Relaxed structures: CdW on amorphous Al2O3

The learned potential PET-MAD made the oxide and the electrode by melting and quenching. DFT then relaxed the atoms toward forces of 0.1 eV/Å.

A periodic stack of oxide and electrode (Al58Cd33O87W32), relaxed in r2SCAN:
210
Lattice="10.5 0 0 0 10.5 0 0 0 28.9029" pbc="T T T"
O 8.844 2.37 0.278
O 0.847 6.624 0.285
O 6.406 6.715 0.448
O 8.862 8.324 0.436
Al 1.591 2.98 0.453
O 4.31 10.143 0.53
Al 8.362 10.112 0.513
O 9.062 5.829 0.647
O 3.284 2.449 0.795
Al 4.631 1.261 0.955
O 0.221 3.957 1.147
Al 5.125 5.737 1.155
O 1.734 9.322 1.16
O 0.89 1.409 1.425
Al 7.504 7.692 1.375
O 3.493 6.288 1.488
O 6.939 9.3 1.596
Al 0.011 5.615 1.719
Al 9.112 2.23 2.018
O 8.515 0.552 2.073
O 5.711 1.238 2.359
O 7.782 3.348 2.628
O 5.819 5.045 2.579
O 1.153 6.223 2.946
Al 1.999 9.418 2.855
Al 6.913 10.473 2.903
O 7.478 6.976 3.006
Al 2.848 6.458 3.089
Al 0.987 1.228 3.203
Al 7.709 5.097 3.154
O 2.685 0.456 3.448
O 10.204 2.438 3.424
Al 6.427 2.469 3.377
O 9.46 5.409 3.359
O 0.408 9.985 3.55
O 2.794 8.104 3.782
O 3.386 5.151 4.136
Al 5.224 4.946 4.242
O 6.12 9.336 4.19
O 7.232 1.192 4.327
O 5.14 3.162 4.363
Al 0.166 6.11 4.43
Al 6.679 7.662 4.407
O 7.081 4.791 4.822
O 5.304 6.641 4.889
Al 0.054 3.036 5.05
O 1.42 1.927 5.082
Al 2.636 0.704 5.228
Al 0.115 9.443 5.197
O 0.844 4.679 5.348
O 0.484 7.663 5.259
Al 2.466 8.162 5.605
Al 2.618 4.873 5.741
Al 5.368 10 5.702
O 4.293 0.946 5.799
O 9.024 2.768 5.879
O 7.624 7.707 5.883
O 1.767 9.78 5.88
Al 7.871 1.265 5.98
Al 4.919 2.62 6.039
O 9.222 10.191 5.951
O 4.213 8.73 6.177
Al 7.739 3.974 6.259
O 2.902 6.561 6.345
Al 4.647 7.043 6.504
O 6.606 2.626 6.588
O 3.709 3.789 6.57
O 6.795 10.375 6.675
Al 8.082 9.167 6.847
O 8.278 5.181 7.37
Al 7.491 6.728 7.501
O 5.745 6.595 7.728
O 8.251 8.142 8.231
Cd 9.928 4.344 8.921
Cd 0.871 1.759 9.025
Cd 3.538 3.482 9.086
Cd 8.562 1.451 9.267
Cd 4.626 6.462 9.881
Cd 8.068 9.232 10.217
Cd 5.308 0.234 10.443
Cd 6.276 2.865 10.369
Cd 0.286 6.731 10.404
Cd 3.205 8.946 10.878
Cd 0.315 10.09 10.909
W 2.767 1.703 11.209
W 1.322 3.954 11.152
Cd 7.081 5.785 11.207
Cd 8.929 3.725 11.586
W 4.137 3.98 11.958
W 2.771 6.101 11.952
Cd 6.133 8.373 12.206
W 9.055 7.913 12.569
Cd 7.409 0.561 12.761
W 0.222 1.92 12.761
W 1.231 8.081 12.798
W 4.642 1.575 13.097
W 0.407 5.39 13.087
W 6.58 3.517 13.166
W 2.24 0.193 13.272
W 5.259 5.827 13.503
W 3.729 8.04 13.741
W 2.167 3.201 13.796
W 8.06 5.644 13.893
W 9.985 10.008 13.864
W 8.732 2.622 14.442
W 7.679 8.255 14.761
W 2.399 6.086 14.9
W 10.234 7.296 14.885
W 5.208 9.971 14.876
W 4.314 3.958 15.042
W 0.499 1.425 15.409
W 6.131 1.933 15.374
W 1.94 9.108 15.376
W 10.353 4.466 15.472
W 8.084 0.213 15.634
W 3.466 1.19 15.69
W 6.887 4.498 15.791
Cd 5.289 6.914 16.076
W 1.958 3.27 16.451
W 9.858 9.211 16.644
Cd 8.697 6.379 17.034
W 1.194 7.21 16.999
Cd 8.707 2.768 17.297
Cd 3.913 8.996 17.446
Cd 7.018 8.595 17.61
Cd 1.57 0.354 17.811
Cd 4.832 3.164 17.792
Cd 3.359 5.518 17.758
Cd 5.761 0.535 17.859
Cd 0.357 4.868 18.476
Cd 8.786 0.302 18.741
Cd 6.755 5.28 18.7
Cd 9.969 8.142 19.321
Cd 2.321 2.847 19.352
Cd 2.443 7.876 19.565
Cd 6.953 2.418 19.741
Cd 10.085 2.521 20.19
Cd 1.285 0.06 20.657
Al 6.669 5.939 21.244
O 2.211 6.423 21.337
O 9.794 7.612 21.61
O 5.144 5.065 21.934
O 6.43 2.216 21.965
O 6.829 7.598 21.983
Al 3.589 5.876 22.285
Al 0.777 6.877 22.272
O 7.621 4.962 22.47
Al 8.453 8.27 22.533
O 8.019 9.924 22.725
Al 6.193 3.776 22.798
Al 6.87 0.727 22.918
O 0.168 5.367 23.12
O 4.103 7.38 23.14
Al 5.63 8.252 23.177
O 5.374 10.04 23.314
Al 8.967 5.273 23.57
O 2.79 5.269 23.741
O 1.281 7.777 23.717
O 4.388 2.128 24.143
O 8.952 7.194 24.203
O 7.154 1.755 24.319
Al 4.362 0.36 24.522
O 5.922 4.214 24.526
Al 1.242 4.881 24.5
Al 2.828 7.029 24.555
O 6.395 7.471 24.571
O 9.085 3.976 24.669
O 2.657 0.69 25.105
Al 5.775 5.856 25.158
Al 0.103 7.566 25.202
Al 3.019 2.464 25.259
Al 8.347 2.568 25.31
O 1.455 3.287 25.278
Al 5.689 2.468 25.478
O 3.198 8.631 25.515
O 1.311 6.282 25.619
O 4.202 6.337 25.745
O 0.304 9.35 25.692
Al 7.821 7.621 25.777
O 5.39 0.584 25.939
O 9.657 1.522 25.974
Al 1.98 9.831 25.959
O 7.982 9.45 26.063
O 4.131 3.005 26.511
O 6.99 6.091 26.464
Al 9.494 10.297 26.512
O 7.109 2.692 26.563
Al 0.307 2.797 26.618
O 9.448 7.314 26.72
Al 4.274 7.8 26.698
Al 6.464 10.081 26.898
O 5.732 8.545 27.117
O 10.028 4.151 27.279
O 2.083 10.042 27.685
O 1.185 1.981 27.901
Al 6.603 5.506 28.036
O 3.263 7.574 28.134
O 7.283 0.438 28.212
Al 7.205 2.348 28.31
Al 4.079 3.412 28.263
O 9.861 10.344 28.265
Al 9.792 7.108 28.444
O 2.46 4.393 28.473
O 4.937 4.986 28.47
O 7.458 4.169 28.591
Al 0.941 0.381 28.837
O 5.499 2.333 28.754
Al 9.226 4.105 28.789
Al 2.48 6.109 28.801
Al 3.039 9.182 28.897

A periodic stack of oxide and electrode (Al58Cd33O87W32), relaxed in r2SCAN:
210
Lattice="10.5 0 0 0 10.5 0 0 0 28.3626" pbc="T T T"
O 9.942 0.92 0.025
O 2.415 1.751 0.337
O 7.134 2.422 0.269
O 6.843 7.494 0.527
O 2.224 9.794 0.638
Al 2.198 7.917 0.74
Al 8.274 1.165 0.821
Al 0.337 9.92 0.931
O 4.112 7.997 1.016
O 5.117 3.592 1.108
Al 6.94 4.109 1.131
O 0.3 3.13 1.238
Al 1.431 4.605 1.3
O 2.295 6.285 1.501
O 0.582 8.243 1.669
Al 2.447 0.754 1.75
O 10.386 5.366 1.956
O 6.641 5.536 2.288
Al 7.187 7.196 2.282
O 0.855 0.428 2.436
O 8.635 0.616 2.395
O 7.981 3.568 2.437
Al 9.708 3.796 2.465
Al 4.159 3.282 2.559
O 2.645 4.182 2.696
Al 10.478 6.951 2.692
Al 4.476 8.213 2.731
O 3.696 1.53 2.842
O 8.765 7.323 3.084
O 6.192 8.46 3.072
Al 2.684 5.899 3.165
Al 9.973 0.971 3.422
O 4.133 6.728 3.662
O 3.646 9.458 3.682
O 10.077 2.718 3.824
O 5.182 3.761 3.929
Al 7.052 4.496 3.854
O 1.246 6.55 3.922
Al 4.193 0.584 4.259
O 8.982 5.082 4.456
O 5.952 0.428 4.67
Al 6.425 9.196 4.735
O 6.753 6.111 4.818
Al 8.459 6.783 4.883
O 9.836 0.129 4.96
O 7.501 3.144 5.06
Al 9.255 3.525 5.222
Al 5.106 6.574 5.239
O 7.898 8.571 5.364
Al 4.375 3.748 5.56
O 5.091 8.332 5.604
Al 3.402 8.981 5.578
O 2.841 2.889 5.661
Al 1.097 6.64 5.724
O 9.989 7.403 5.675
O 3.407 0.245 5.84
Al 6.668 1.76 5.777
Al 9.528 9.089 5.878
O 4.304 5.361 6.121
O 2.273 7.859 6.092
O 1.068 5.042 6.333
O 5.137 2.372 6.403
O 10.264 2.624 6.391
Al 9.622 0.979 6.619
Al 1.397 3.394 6.6
O 7.897 1.125 6.784
Al 3.524 1.613 7.072
O 10.088 9.935 7.295
O 2.022 2.324 7.888
Cd 7.657 5.443 8.375
Cd 3.614 6.339 8.676
Cd 8.247 2.681 8.758
Cd 6.082 7.828 9.233
Cd 0.557 9.876 9.286
Cd 4.614 1.183 9.561
Cd 7.689 10.267 9.782
W 1.846 2.375 9.918
Cd 1.058 6.96 9.948
Cd 3.252 9.116 9.874
Cd 5.109 4.298 9.966
Cd 8.867 7.614 9.987
W 9.692 4.639 10.44
W 9.921 1.541 10.86
W 2.55 4.758 11.093
W 6.762 2.298 11.168
W 7.393 5.435 11.373
Cd 4.732 6.883 11.741
Cd 5.342 9.895 11.776
W 1.864 0.597 11.937
W 10.09 9.457 11.92
W 3.748 2.635 12.142
W 0.743 3.406 12.177
W 10.031 6.207 12.471
W 7.994 0.262 12.592
Cd 2.107 7.914 12.641
W 8.466 3.409 12.664
W 7.691 7.68 12.711
W 5.655 4.449 13.118
W 10.005 1.417 13.722
W 6.133 1.786 13.66
W 2.581 5.03 13.665
W 3.777 0.415 14.061
W 1.896 2.377 14.292
W 7.793 5.64 14.319
W 9.45 8.847 14.271
W 1.25 10.067 14.412
W 10.319 4.306 14.503
W 6.393 9.568 14.532
Cd 5.16 6.936 14.594
W 4.242 3.315 15
W 7.871 3.029 15.214
Cd 0.982 7.005 15.234
W 8.309 0.402 15.624
W 5.535 1.105 16.121
Cd 3.804 8.925 16.054
W 2.79 1.264 16.325
W 10.311 2.158 16.326
W 1.568 4.134 16.347
Cd 7.826 7.659 16.34
Cd 6.243 4.786 16.714
Cd 3.55 6.072 16.73
Cd 9.333 5.196 16.973
Cd 0.244 9.825 17.09
Cd 6.804 9.711 17.845
Cd 4.082 3.359 17.888
Cd 7.918 1.99 18.085
Cd 1.168 6.427 18.285
Cd 4.253 0.382 18.613
Cd 1.424 2.096 18.723
Cd 4.893 7.747 18.801
Cd 7.632 6.823 19.143
Cd 2.099 8.947 19.21
Cd 9.153 4.157 19.587
Cd 6.189 4.06 19.692
Al 3.38 0.438 21.199
O 4.717 1.747 21.277
O 7.873 8.357 21.291
O 7.589 0.785 21.425
O 2.177 9.693 21.502
O 10.146 3.322 21.622
O 10.01 0.574 21.722
O 4.871 4.333 21.706
O 2.335 1.934 21.802
Al 8.942 2.012 21.792
Al 8.641 9.805 21.933
Al 5.958 0.817 22.075
O 4.8 9.942 22.059
Al 3.805 3.01 22.153
Al 1.153 3.09 22.45
Al 7.44 7.101 22.368
Al 0.758 10.028 22.368
O 5.595 7.123 22.471
O 10.116 8.74 22.689
O 2.397 4.326 22.752
O 7.359 5.271 22.751
Al 5.563 5.392 22.817
Al 4.706 8.536 23.053
O 8.451 2.519 23.516
O 6.162 1.405 23.701
O 8.251 10.067 23.692
Al 8.261 4.253 23.912
O 4.026 2.851 24.008
O 8.019 7.433 24.005
O 3.279 8.5 24.149
O 1.153 10.447 24.098
O 0.779 2.722 24.198
Al 3.284 4.42 24.266
Al 9.305 8.664 24.285
Al 7.791 1.071 24.541
O 4.828 5.333 24.47
O 5.651 8.909 24.527
O 9.665 4.902 24.785
Al 1.786 9.012 24.918
Al 0.51 1.239 25.112
Al 5.154 1.928 25.089
O 0.31 8.105 25.222
Al 0.583 4.062 25.325
Al 6.975 8.079 25.275
O 7.352 4.356 25.475
O 2.152 4.922 25.532
O 9.373 0.834 25.643
Al 4.231 9.385 25.554
O 4.083 0.662 25.703
O 6.666 1.088 26.011
O 8.344 8.88 26.03
Al 5.715 5.037 26.053
O 6.572 6.733 26.388
O 2.615 9.425 26.423
O 1.469 1.491 26.541
O 5.12 3.331 26.498
Al 8.831 4.615 26.546
O 10.233 3.523 26.822
Al 0.132 7.601 26.906
O 5.306 8.969 27.007
O 9.389 6.364 27.09
Al 9.072 10.227 27.051
Al 2.655 5.561 27.174
Al 6.12 0.037 27.325
Al 2.929 0.615 27.251
O 4.391 6.008 27.253
O 1.724 7.074 27.508
Al 7.779 6.643 27.697
O 10.25 9.072 27.773
Al 0.829 2.481 28.003
O 7.629 4.907 28.029
Al 5.184 7.492 28.005
O 4.782 0.895 28.126
Al 5.411 2.533 28.07
O 1.982 4.244 28.056
O 7.639 10.333 28.169

A periodic stack of oxide and electrode (Al58Cd33O87W32), relaxed in r2SCAN:
210
Lattice="10.5 0 0 0 10.5 0 0 0 28.7145" pbc="T T T"
O 8.508 8.605 0.042
O 0.318 0.144 0.314
O 6.133 0.213 0.389
O 8.353 1.928 0.472
O 5.913 7.606 0.466
Al 6.811 9.075 0.674
Al 6.655 6.061 0.756
Al 9.586 7.394 0.804
Al 9.867 1.308 1.108
Al 3.595 6.219 1.341
Al 2.44 1.697 1.5
O 5.163 5.248 1.482
Al 2.05 8.962 1.504
O 8.21 6.588 1.66
Al 7.218 1.085 1.774
O 0.58 7.832 1.782
O 0.74 2.111 2.089
O 3.4 3.029 2.129
O 3.353 7.853 2.238
O 2.487 0.066 2.281
O 6.188 2.367 2.31
O 7.091 9.758 2.345
O 2.311 5.435 2.364
Al 5.119 3.682 2.484
O 8.971 0.988 2.638
Al 1.127 6.585 3.039
Al 8.366 6.184 3.343
Al 2.658 3.951 3.491
O 10.113 5.769 3.494
Al 10.272 1.594 3.616
O 7.326 4.87 3.783
Al 2.428 0.455 4.032
O 4.338 4.421 3.961
Al 6.968 9.138 3.957
Al 3.694 8.023 4.082
O 8.178 7.783 4.17
O 1.8 7.618 4.317
O 5.547 8.129 4.287
O 0.704 0.295 4.464
O 2.734 2.161 4.462
O 9.885 2.922 4.631
O 1.591 4.707 4.741
O 3.478 9.747 4.727
Al 10.287 4.63 4.928
O 6.983 10.406 5.271
Al 7.385 4.6 5.508
O 3.915 6.803 5.505
O 5.439 2.507 5.614
Al 4.451 5.101 5.553
O 8.889 5.656 5.754
Al 8.685 7.44 5.844
Al 3.767 2.364 5.938
Al 5.577 7.422 5.999
Al 1.333 7.712 6.027
O 10.137 8.396 6.029
O 6.038 5.601 6.131
Al 0.267 10.107 6.106
Al 6.791 1.603 6.152
O 7.896 3.028 6.244
Al 9.624 2.58 6.533
O 3.4 4.044 6.564
Al 1.764 4.709 6.582
Al 3.491 9.894 6.556
O 9.822 0.88 6.718
O 0.216 3.945 6.711
O 7.24 8.013 6.676
O 1.818 9.305 6.661
O 4.948 8.945 6.915
Al 6.599 9.664 6.932
O 3.352 1.058 6.984
O 1.496 6.347 7.034
O 6.754 0.702 7.677
Cd 2.376 1.991 9.171
Cd 1.063 6.995 9.271
Cd 8.041 4.081 9.389
Cd 9.982 2.042 9.56
Cd 5.035 3.802 9.774
Cd 6.487 1.261 10.017
Cd 9.732 9.188 10.032
Cd 2.267 9.648 9.975
Cd 5.333 9.21 10.449
Cd 6.508 6.226 10.542
Cd 1.778 4.453 11.021
Cd 9.523 6.385 11.194
Cd 3.109 7.171 11.302
W 3.868 1.7 11.559
Cd 8.896 0.837 11.885
W 1.231 1.213 11.924
W 7.927 8.491 12.381
Cd 6.95 2.96 12.562
Cd 9.836 4.08 12.597
Cd 4.424 4.643 12.646
Cd 0.624 8.529 12.585
W 3.601 9.904 12.639
W 5.431 7.676 12.84
W 6.345 0.078 12.993
W 1.954 2.964 13.522
W 7.155 5.708 13.466
W 1.871 5.881 13.646
W 4.508 1.958 14.019
W 9.372 6.755 14.217
W 1.669 0.09 14.259
W 9.057 9.774 14.349
W 9.985 1.979 14.52
W 3.025 8.046 14.452
W 6.894 8.175 14.929
W 4.845 6.283 15.048
W 4.912 9.968 14.963
W 7.322 1.367 15.069
W 6.014 3.901 15.199
W 8.562 4.126 15.201
W 0.584 4.616 15.403
W 3.328 4.037 15.502
W 0.678 8.129 15.514
W 1.848 2.005 16.049
W 10.472 0.15 16.485
W 2.421 6.466 16.67
W 8.901 8.356 16.658
Cd 4.734 1.751 16.903
Cd 2.744 9.796 16.941
Cd 7.13 6.095 16.973
W 6.875 10.194 16.985
W 10.007 5.991 17.156
Cd 4.94 8.049 17.374
Cd 9.774 2.706 17.468
W 4.456 5.026 17.512
Cd 7.13 3.366 17.812
Cd 1.631 4.123 18.193
Cd 0.631 8.467 18.545
W 8.77 10.459 18.557
Cd 1.322 1.086 18.921
Cd 7.359 8.114 19.183
Cd 6.36 1.223 19.404
Cd 3.846 2.958 19.493
Cd 2.886 6.528 19.517
Cd 5.919 5.472 19.874
Cd 9.861 5.76 19.882
Al 8.448 9.777 21.342
O 10.187 8.925 21.634
O 9.459 0.761 21.702
O 2.899 6.697 21.842
Al 8.138 1.967 21.875
O 6.626 5.899 21.993
O 2.357 9.915 21.991
O 7.116 0.436 22.101
O 4.566 1.273 22.137
O 6.853 3.261 22.116
O 9.412 5.982 22.104
O 1.266 1.734 22.225
O 3.721 3.894 22.215
O 5.014 8.726 22.198
Al 0.495 10.425 22.243
O 9.238 3.335 22.412
Al 3.171 8.374 22.393
Al 2.855 1.066 22.508
Al 5.154 2.969 22.547
Al 7.989 4.782 22.496
O 7.878 8.397 22.543
Al 6.341 7.513 22.596
Al 9.521 7.67 22.605
Al 5.578 10.393 22.69
Al 2.795 5.216 22.88
Al 0.377 3.036 23.022
O 1.065 4.703 23.298
O 0.523 10.121 24.025
O 10.45 7.402 24.114
O 2.874 8.115 24.101
O 8.295 5.33 24.225
Al 10.184 5.64 24.185
O 2.873 1.235 24.281
O 5.255 2.815 24.313
O 5.909 7.254 24.324
O 5.318 10.423 24.414
O 3.657 5.453 24.502
O 0.301 2.466 24.702
Al 4.143 7.147 24.881
Al 1.306 0.855 25.079
Al 1.057 8.572 25.098
Al 4.412 1.434 25.162
Al 4.663 4.156 25.348
Al 7.048 6.149 25.25
O 10.467 5.152 25.914
O 5.89 5.142 25.991
Al 5.512 9.559 25.982
O 1.93 9.901 26.052
O 3.695 2.931 26.185
Al 0.133 3.27 26.307
O 1.766 7.205 26.326
O 4.411 8.132 26.37
O 8.21 6.787 26.46
O 7.106 9.324 26.504
O 10.194 9.032 26.609
O 4.718 0.493 26.681
O 1.078 1.63 26.818
Al 8.545 8.525 26.936
O 9.039 3.515 27.073
Al 8.992 5.365 27.268
Al 1.264 5.819 27.35
Al 2.496 2.604 27.368
Al 2.994 7.9 27.409
O 1.474 4.026 27.485
Al 0.934 10.034 27.519
O 6.012 2.707 27.872
Al 7.622 3.171 28.138
Al 5.101 1.304 28.182
O 10.234 6.221 28.311
O 2.866 6.404 28.435
O 7.607 4.955 28.46
O 2.269 9.084 28.488
O 3.276 1.668 28.65

A periodic stack of oxide and electrode (Al58Cd33O87W32), relaxed in r2SCAN:
210
Lattice="10.5 0 0 0 10.5 0 0 0 28.2921" pbc="T T T"
O 8.645 5.233 0.035
O 7.97 10.26 0.246
O 7.771 2.355 0.437
Al 4.629 4.549 0.538
O 5.042 2.774 0.744
Al 7.379 6.439 0.661
O 5.61 5.953 0.768
O 2.898 4.721 1.012
O 4.299 0.125 1.146
O 3.472 7.914 1.098
O 0.384 5.784 1.345
Al 1.836 7.014 1.266
Al 2.652 9.59 1.319
Al 0.471 1.516 1.386
O 6.719 7.964 1.644
Al 6.619 2.59 1.69
Al 8.221 0.099 1.911
O 1.292 2.937 1.891
O 1.862 0.556 2.01
Al 5.022 7.445 1.954
O 1.193 8.565 2.014
O 8.127 6.108 2.319
O 9.573 1.185 2.423
O 6.699 0.899 2.513
Al 1.827 4.543 2.526
O 8.951 9.148 2.583
Al 5.081 0.176 2.753
O 6.415 3.89 2.775
Al 9.782 5.699 2.759
O 2.279 6.279 2.901
Al 7.913 7.794 2.968
Al 2.436 1.928 3.135
O 4.916 8.972 3.125
O 4.91 6.409 3.484
Al 0.119 8.636 3.467
O 2.974 3.608 3.582
O 4.009 1.192 3.728
O 0.275 4.592 3.694
O 9.637 7.141 3.88
Al 6.14 5.124 3.954
Al 10.044 1.079 4.108
O 1.192 1.598 4.383
Al 3.087 6.748 4.395
O 7.201 7.885 4.625
O 10.206 9.909 4.652
Al 5.548 8.593 4.754
O 1.553 7.984 4.897
O 8.713 1.676 5.095
Al 3.56 3.978 5.211
O 7.541 5.304 5.161
O 5.727 10.333 5.22
O 5.199 4.494 5.341
Al 0.726 4.654 5.407
O 2.436 5.356 5.465
Al 8.598 6.76 5.476
O 4.041 7.942 5.482
Al 4.402 1.175 5.551
Al 7.124 0.914 5.733
O 5.952 2.168 6.041
O 2.921 0.12 6.119
Al 1.661 1.579 6.137
O 3.229 2.508 6.084
O 10.214 5.871 6.127
Al 2.68 8.899 6.118
O 0.558 3.171 6.327
Al 9.567 9.887 6.346
Al 6.643 3.988 6.418
Al 0.562 7.385 6.397
O 9.457 8.132 6.466
Al 9.52 2.321 6.671
O 7.978 10.376 6.804
O 0.102 0.801 6.862
O 8.169 3.294 7.126
O 1.699 8.222 7.409
Cd 8.604 4.945 8.74
Cd 5.741 5.632 8.655
Cd 6.821 9.359 8.654
Cd 7.081 1.853 9.487
Cd 1.798 8.297 9.66
Cd 9.45 0.276 9.793
Cd 4.542 0.283 10.224
Cd 0.6 4.711 10.167
Cd 4.458 3.071 10.277
Cd 5.008 8.003 10.353
Cd 3.45 5.733 10.554
Cd 1.941 1.526 10.704
Cd 9.005 6.947 10.771
Cd 7.213 4.132 11.315
Cd 7.701 9.35 11.824
Cd 9.874 2.261 11.925
W 0.11 9.28 11.966
W 1.22 6.856 12.128
W 2.668 9.474 12.166
W 2.133 3.936 12.542
W 6.477 6.694 12.486
Cd 6.811 1.654 12.704
Cd 9.541 4.814 12.806
W 4.743 4.244 12.917
W 5.138 9.556 12.891
W 3.634 7.021 13.266
W 1.478 0.918 13.472
W 4.004 1.708 13.692
W 9.443 0.102 13.832
W 9.027 7.416 13.755
W 6.886 4.992 14.312
W 1.035 5.901 14.519
W 1.041 8.615 14.465
W 0.94 3.268 14.618
W 6.04 7.786 14.681
Cd 8.593 2.686 14.916
W 3.543 9.651 14.884
W 6.36 10.488 15.027
W 3.508 4.498 15.086
W 5.684 2.697 15.414
W 9.114 5.659 15.707
W 8.646 8.962 15.709
W 3.259 7.151 15.844
W 2.73 1.899 15.942
W 0.416 0.225 16.009
W 5.676 5.702 16.473
W 0.306 7.577 16.675
W 4.707 0.455 16.935
Cd 1.639 4.82 17.136
W 5.228 8.423 17.129
Cd 8.015 0.921 17.159
W 2.26 9.428 17.194
W 4.47 3.612 17.442
Cd 10.296 2.602 17.477
Cd 7.492 3.863 17.634
Cd 7.812 7.221 17.809
Cd 9.842 5.349 18.596
Cd 10.007 9.693 18.584
Cd 2.463 1.498 18.778
Cd 2.022 7.164 19.001
Cd 4.77 6.327 19.13
Cd 5.919 1.868 19.175
Cd 6.937 9.634 19.17
Cd 3.994 9.358 19.545
Cd 2.836 4.256 19.762
O 9.298 5.551 20.756
O 10.399 0.092 21.219
O 2.834 10.376 21.526
Al 10.03 6.838 21.712
O 1.059 7.825 21.767
Al 1.214 9.636 21.757
O 7.663 1.305 21.892
Al 8.849 4.277 21.862
Al 9.36 1.161 22.073
O 9.998 2.914 22.07
O 7.147 3.988 22.138
Al 3.386 1.307 22.345
O 4.781 2.442 22.284
O 8.876 7.795 22.522
Al 6.528 2.384 22.572
O 0.642 5.506 22.621
O 6.089 6.828 22.615
O 2.4 2.772 22.747
Al 0.917 3.684 22.844
Al 1.961 6.74 23.02
O 3.228 5.4 23.149
O 3.416 7.853 23.201
Al 3.937 3.755 23.285
Al 7.348 7.983 23.298
Al 7.025 5.422 23.408
O 8.807 5.117 23.49
Al 4.603 6.529 23.608
O 1.365 9.853 23.576
O 3.877 0.464 23.921
O 9.335 0.63 23.859
O 5.478 4.68 23.905
Al 3.06 9.395 23.934
O 6.828 9.498 23.856
O 6.46 1.737 24.325
Al 7.636 0.369 24.447
O 0.54 3.933 24.545
Al 10.256 5.588 24.481
Al 0.247 0.057 24.722
O 7.316 6.842 24.705
O 1.026 6.937 24.677
Al 4.82 1.489 25.028
O 4.087 3.082 24.988
O 4.721 6.444 25.446
O 2.978 8.802 25.616
O 0.886 1.459 25.657
Al 4.931 4.615 25.709
Al 0.144 3.055 25.988
O 9.587 5.496 26.116
Al 1.384 7.985 26.12
O 7.904 0.135 26.206
Al 6.328 6.941 26.16
O 0.456 9.533 26.159
O 8.929 2.825 26.423
O 6.565 4.917 26.46
O 4.634 0.717 26.651
Al 8.231 4.467 26.786
O 5.617 8.714 26.789
Al 4.04 9.471 26.847
Al 1.28 0.498 27.139
O 3.957 4.342 27.18
O 0.81 4.066 27.335
Al 7.282 9.253 27.291
O 7.577 7.476 27.43
Al 8.535 1.311 27.546
O 1.175 7.011 27.632
O 2.513 1.961 27.825
Al 10.404 5.637 27.805
O 2.506 9.857 27.824
Al 2.411 3.731 27.882
O 10.37 1.072 28.094
Al 4.154 1.435 28.245
